Relaxed surfaces of La7CaSeTa7O32 (P1)

Miller indices refer to the conventional cell with roughly a = 9.4 Å, b = 11.1 Å, c = 9.5 Å, alpha = 54.4°, beta = 78.0°, gamma = 54.0°. A slab's termination, or an adsorbate's site, needn't be the most stable one. Unless it was free, the lattice is the bulk crystal's, which may come from another functional.

A (100) slab (2 Ca, 14 La, 64 O, 2 Se and 14 Ta atoms), relaxed in r2SCAN with the first 40 atoms held:
96
Lattice="9.5478 0 0 3.0939 9.0372 0 0 0 28.857" pbc="T T F"
O 3.17 1.035 11.94
O 6.829 2.672 11.894
O 3.682 7.059 11.939
Ta 5.085 1.756 11.983
Ta 8.146 4.149 11.951
O 9.512 5.615 11.995
Ta 11.38 6.325 12.006
Ta 4.884 8.649 12.012
O 4.37 3.042 13.197
O 9.084 3.121 13.226
La 4.968 5.35 13.224
O 10.814 7.651 13.215
Ca 8.2 0.884 13.27
La 1.938 2.871 13.296
La 8.313 7.457 13.291
O 5.912 7.656 13.296
O 0.958 0.487 13.548
O 7.334 5.088 13.506
O 5.751 0.784 13.572
O 2.437 5.23 13.561
O 2.764 1.94 15.31
O 4.41 6.339 15.317
O 9.116 6.486 15.285
O 7.864 1.673 15.461
La 8.191 4.146 15.543
O 10.551 3.913 15.646
O 5.747 4.014 15.633
La 11.45 6.221 15.648
La 4.943 8.665 15.601
La 5.166 1.7 15.679
O 7.389 8.479 15.689
O 12.029 8.499 16.035
O 0.573 1.458 16.909
Ta 1.953 2.849 16.935
O 3.265 4.448 16.917
Ta 5.037 5.266 16.91
O 6.996 5.981 16.897
O 6.602 0.06 16.964
Se 8.264 0.78 16.965
Ta 8.32 7.372 16.957
O 8.912 2.978 7.817
O 4.219 3.113 7.85
O 10.419 7.462 7.901
O 0.92 0.51 8.049
O 5.88 7.324 8.1
O 5.464 0.576 8.177
O 2.384 5.239 8.223
La 6.418 2.777 8.441
O 7.072 5.052 8.431
La 9.587 5.185 8.576
La 3.26 7.405 8.718
La 3.267 0.653 8.865
Ta 9.646 1.828 9.148
O 7.877 0.899 9.29
O 1.904 2.675 9.263
Ta 3.37 4.03 9.3
Ta 9.608 8.469 9.282
Se 6.422 6.329 9.423
O 8.168 7.04 9.379
O 4.736 5.551 9.5
O 4.65 2.704 10.287
O 9.014 3.455 10.34
O 10.969 7.311 10.354
O 5.88 7.799 10.438
O 0.641 0.638 10.737
O 5.64 0.109 10.973
O 2.517 4.664 10.989
O 6.805 5.48 10.956
O 3.35 1.702 17.784
O 7.783 2.314 17.803
O 9.761 6.32 17.793
O 4.511 6.977 17.829
O 8.701 0.029 18.517
O 10.667 3.592 18.497
O 5.465 4.28 18.5
O 7.582 8.106 18.558
O 5.577 1.652 19.414
O 8.216 4.582 19.405
O 2.354 6.138 19.438
O 1.964 0.022 19.515
Ta 3.775 0.863 19.606
Ta 6.816 3.209 19.636
Ta 10.14 5.276 19.588
Ta 3.682 7.608 19.564
La 10.149 1.925 20.291
La 10.019 8.873 20.282
La 6.998 6.514 20.42
Ca 3.737 4.404 20.454
O 3.045 2.241 20.598
O 7.86 2.038 20.718
O 4.673 6.539 20.7
O 9.363 6.648 20.659
O 12.315 8.627 20.886
O 6.036 4.145 21.015
O 10.666 4.181 20.992
O 7.537 8.779 21.005

A (010) slab (2 Ca, 14 La, 64 O, 2 Se and 14 Ta atoms), relaxed in r2SCAN with the first 39 atoms held:
96
Lattice="9.4734 0 0 -2.0191 9.3318 0 0 0 30.037" pbc="T T F"
O 0.466 7.186 12.122
La 2.127 0.336 12.234
O 7.032 8.673 12.246
O 5.657 6.264 12.515
O 0.313 4.681 13.355
La 5.791 1.253 13.572
O 5.421 3.673 13.625
O 8.508 2.271 13.687
O 4.486 8.325 13.698
Ta 6.319 7.749 13.794
O 2.385 6.404 13.87
Ta 0.399 6.592 13.907
O 3.459 1.625 14.017
La 2.585 3.857 13.973
O 7.922 6.579 14.193
O 0.405 8.505 14.486
O 6.81 9.268 14.931
O 1.16 1.801 15.106
Se 8.873 1.845 15.444
La 6.673 4.539 15.463
O 5.735 6.794 15.488
O 7.087 1.868 15.613
Ta 2.948 0.684 15.694
O 4.746 0.113 15.769
O 3.772 4.726 15.849
O 0.849 6.018 15.875
La 3.435 7.141 15.929
O -0.536 3.559 16.025
O 3.479 2.146 16.919
O 9.044 1.196 17.057
La 7.108 8.026 17.181
O 0.23 8.992 17.199
O 7.802 5.674 17.278
O 5.665 3.722 17.448
Ta 0.164 5.119 17.42
Ca 5.888 1.264 17.546
Ta 3.711 3.981 17.604
O 4.805 8.44 17.702
O 1.738 3.958 17.835
O 4.854 6.323 7.38
O 7.544 5.028 8.15
O 0.44 7.326 8.062
Se 2.141 7.266 8.125
La 1.853 0.538 8.237
O 1.217 2.704 8.236
O 8.88 0.51 8.551
O 2.393 8.88 8.645
La 8.393 2.903 8.693
Ta 5.961 5.841 8.67
O 6.171 1.912 8.765
O 2.32 6.384 9.589
O 6.643 7.245 9.745
O 3.347 1.618 9.752
La 2.473 3.812 9.901
O 5.052 4.716 9.891
Ta 5.191 1.053 10.042
Ca -0.531 6.527 10.127
O -0.837 8.951 10.202
Ta 6.605 9.19 10.308
O 0.173 4.308 10.403
O 4.664 9.034 10.469
O 8.592 1.764 10.921
O 5.503 2.423 11.357
O 7.446 4.312 11.713
O 4.438 0.018 11.761
Ta 5.516 4.419 11.898
O 3.523 4.664 11.931
La 3.307 7.194 11.859
O 1.497 2.673 11.995
Ta -0.327 3.347 12.061
O 3.729 5.918 18.099
O 0.638 6.613 18.569
O 2.541 8.722 18.922
O -0.42 4.198 19.148
Ta 0.664 8.542 19.148
La 0.339 1.983 19.21
O -1.415 8.855 19.195
O 7.193 1.922 19.31
Ta 4.112 7.454 19.431
O 4.229 3.575 19.627
O 5.942 6.769 19.577
O 2.655 1.175 19.688
La 6.749 4.527 19.709
O 3.024 6.498 20.588
Ta 3.381 2.468 20.847
O 4.75 8.764 20.796
La 0.827 5.578 20.86
O 0.37 7.968 20.899
Ta 6.997 1.412 21.069
O 1.772 3.29 21.165
O 8.055 5.864 21.224
La 7.26 7.949 21.17
O 8.823 1.139 21.39
O 4.863 1.151 21.614
O 6.685 3.137 21.628
O 4.261 2.167 22.539
